Relaxed structures from a DFT study of atomic F adsorbed on α-cristobalite SiO2(101) with 4.9 F per nm²

They can include metastable forms and reference structures, such as a clean host or a free molecule. Learned potentials proposed many of the starting structures, and made any amorphous part.

A slab (F9H8O56Si32, net moment 1 μB), relaxed in r2SCAN+rVV10 with the first 40 atoms held:
105
Lattice="12.8567 0 0 -2.0524 12.6918 0 0 0 25" pbc="T T F"
H 7.08 2.814 5
H 3.353 5.987 5
H -0.375 9.16 5
H 8.755 12.333 5
H 1.73 0.184 5.474
H 10.859 3.357 5.474
H 7.132 6.53 5.474
H 3.405 9.703 5.474
O 5.86 1.102 6.332
O 2.133 4.275 6.332
O 11.262 7.448 6.332
O 7.535 10.621 6.332
Si 6.589 2.542 6.355
Si 2.862 5.715 6.355
Si -0.866 8.888 6.355
Si 8.264 12.061 6.355
Si 2.254 0.294 6.843
O 9.267 0.518 6.773
Si 11.383 3.467 6.843
O 5.539 3.691 6.773
Si 7.656 6.64 6.843
O 1.812 6.864 6.773
Si 3.929 9.813 6.843
O 10.941 10.037 6.773
O 0 2.816 6.898
O 9.129 5.989 6.898
O 5.402 9.162 6.898
O 1.675 12.335 6.898
Si 5.232 0.017 7.345
O 2.383 1.84 7.29
Si 1.505 3.19 7.345
O 11.512 5.013 7.29
Si 10.634 6.363 7.345
O 7.785 8.186 7.29
Si 6.907 9.536 7.345
O 4.058 11.358 7.29
O 7.806 2.577 7.414
O 4.078 5.75 7.414
O 0.351 8.923 7.414
O 9.48 12.096 7.414
Si 9.098 1.72 7.831
Si 5.38 4.893 7.839
Si 1.65 8.064 7.847
Si 10.778 11.238 7.848
O 10.405 2.668 7.868
O 6.681 5.851 7.864
O 2.952 9.021 7.864
O -0.774 12.193 7.865
O 5.25 0.652 8.836
O 10.686 7.011 8.824
O 6.964 10.185 8.824
O 1.526 3.75 8.865
O 8.808 1.109 9.298
O 5.216 4.288 9.321
O 1.479 7.462 9.335
O 10.594 10.624 9.326
Si 4.729 0.384 10.342
O 9.57 5.227 10.339
Si 10.204 6.71 10.333
O 5.685 8.462 10.279
Si 6.437 9.889 10.318
O 1.897 11.662 10.333
O 10.864 0.334 10.431
Si 1.106 3.571 10.413
O 0.375 2.141 10.645
Si 9.505 1.203 10.757
O 3.724 1.553 10.82
O 7.399 3.811 10.768
Si 5.923 4.462 10.766
O 0.068 4.745 10.791
Si 2.137 7.64 10.805
O 9.104 7.802 10.776
O -0.158 10.065 10.829
Si -1.629 10.741 10.804
O 5.399 11.039 10.759
O 3.6 6.96 10.853
O 9.768 2.74 11.163
O 6.041 6.021 11.166
O 2.291 9.205 11.179
Si 8.905 4.095 11.264
Si 5.113 7.329 11.266
Si 1.33 10.491 11.28
O -1.437 12.271 11.259
O 5.964 0.386 11.379
O 2.392 3.697 11.387
O 11.444 6.82 11.358
O 7.653 9.888 11.374
Si 0.234 1.027 11.793
Si 3.661 2.807 11.845
O 5.006 3.683 11.824
Si -0.127 5.97 11.822
Si 8.947 9.037 11.807
O 10.259 9.966 11.827
Si 5.212 12.24 11.817
O 8.557 0.511 11.857
O 1.176 6.909 11.869
F 11.667 1.049 12.491
F 5.156 7.876 12.739
F 8.903 4.597 12.753
F 1.319 11.014 12.763
F 1.21 1.383 12.967
F 3.542 2.327 13.327
F -0.374 5.408 13.264
F 8.731 8.484 13.256
F 4.997 11.662 13.255

A slab (F9H8O56Si32, net moment 1 μB), relaxed in r2SCAN+rVV10 with the first 40 atoms held:
105
Lattice="12.8567 0 0 -2.0524 12.6918 0 0 0 25" pbc="T T F"
H 7.08 2.814 5
H 3.353 5.987 5
H -0.375 9.16 5
H 8.755 12.333 5
H 1.73 0.184 5.474
H 10.859 3.357 5.474
H 7.132 6.53 5.474
H 3.405 9.703 5.474
O 5.86 1.102 6.332
O 2.133 4.275 6.332
O 11.262 7.448 6.332
O 7.535 10.621 6.332
Si 6.589 2.542 6.355
Si 2.862 5.715 6.355
Si -0.866 8.888 6.355
Si 8.264 12.061 6.355
Si 2.254 0.294 6.843
O 9.267 0.518 6.773
Si 11.383 3.467 6.843
O 5.539 3.691 6.773
Si 7.656 6.64 6.843
O 1.812 6.864 6.773
Si 3.929 9.813 6.843
O 10.941 10.037 6.773
O 0 2.816 6.898
O 9.129 5.989 6.898
O 5.402 9.162 6.898
O 1.675 12.335 6.898
Si 5.232 0.017 7.345
O 2.383 1.84 7.29
Si 1.505 3.19 7.345
O 11.512 5.013 7.29
Si 10.634 6.363 7.345
O 7.785 8.186 7.29
Si 6.907 9.536 7.345
O 4.058 11.358 7.29
O 7.806 2.577 7.414
O 4.078 5.75 7.414
O 0.351 8.923 7.414
O 9.48 12.096 7.414
Si 9.103 1.718 7.843
Si 5.376 4.892 7.843
Si 1.649 8.065 7.846
Si 10.779 11.238 7.844
O 10.407 2.674 7.866
O 6.68 5.848 7.866
O 2.954 9.017 7.865
O -0.774 12.193 7.865
O 5.274 0.64 8.836
O 1.523 3.814 8.836
O 10.645 6.976 8.841
O 6.962 10.151 8.839
O 8.894 1.115 9.319
O 5.169 4.301 9.327
O 1.443 7.475 9.332
O 10.587 10.645 9.33
Si 4.7 0.434 10.327
O 0.162 2.132 10.306
Si 0.93 3.554 10.314
O 9.335 5.276 10.346
Si 10.077 6.714 10.33
O 5.6 8.461 10.335
Si 6.379 9.878 10.317
O 1.966 11.668 10.405
O 3.588 1.575 10.63
O -0.101 4.734 10.699
O 9.039 7.886 10.724
O 5.184 10.948 10.694
Si 9.472 1.248 10.818
Si 5.75 4.453 10.828
Si 2.033 7.635 10.829
Si -1.665 10.817 10.82
O 10.943 0.596 10.908
O 7.216 3.788 10.919
O 3.498 6.961 10.916
O -0.183 10.188 10.899
O 5.903 6.009 11.241
O 2.195 9.186 11.241
O -1.547 12.375 11.229
Si 12.449 1.004 11.306
O 9.595 2.802 11.254
Si 8.728 4.155 11.334
Si 5.003 7.336 11.334
Si 1.326 10.535 11.349
O 5.856 0.647 11.419
O 2.12 3.582 11.405
O 11.284 6.765 11.399
O 7.584 9.95 11.378
O 8.484 0.416 11.782
Si 3.443 2.732 11.751
O 4.732 3.692 11.813
Si -0.26 5.917 11.788
O 1.034 6.871 11.833
Si 8.894 9.099 11.785
O 10.203 10.032 11.82
Si 7.037 0.497 12.483
F 12.492 1.575 12.769
F 8.782 4.716 12.799
F 5.055 7.901 12.797
F 1.339 11.05 12.833
F 3.276 2.074 13.164
F -0.452 5.301 13.214
F 8.685 8.513 13.222
F 7.021 1.783 13.387
F 4.772 11.949 13.408
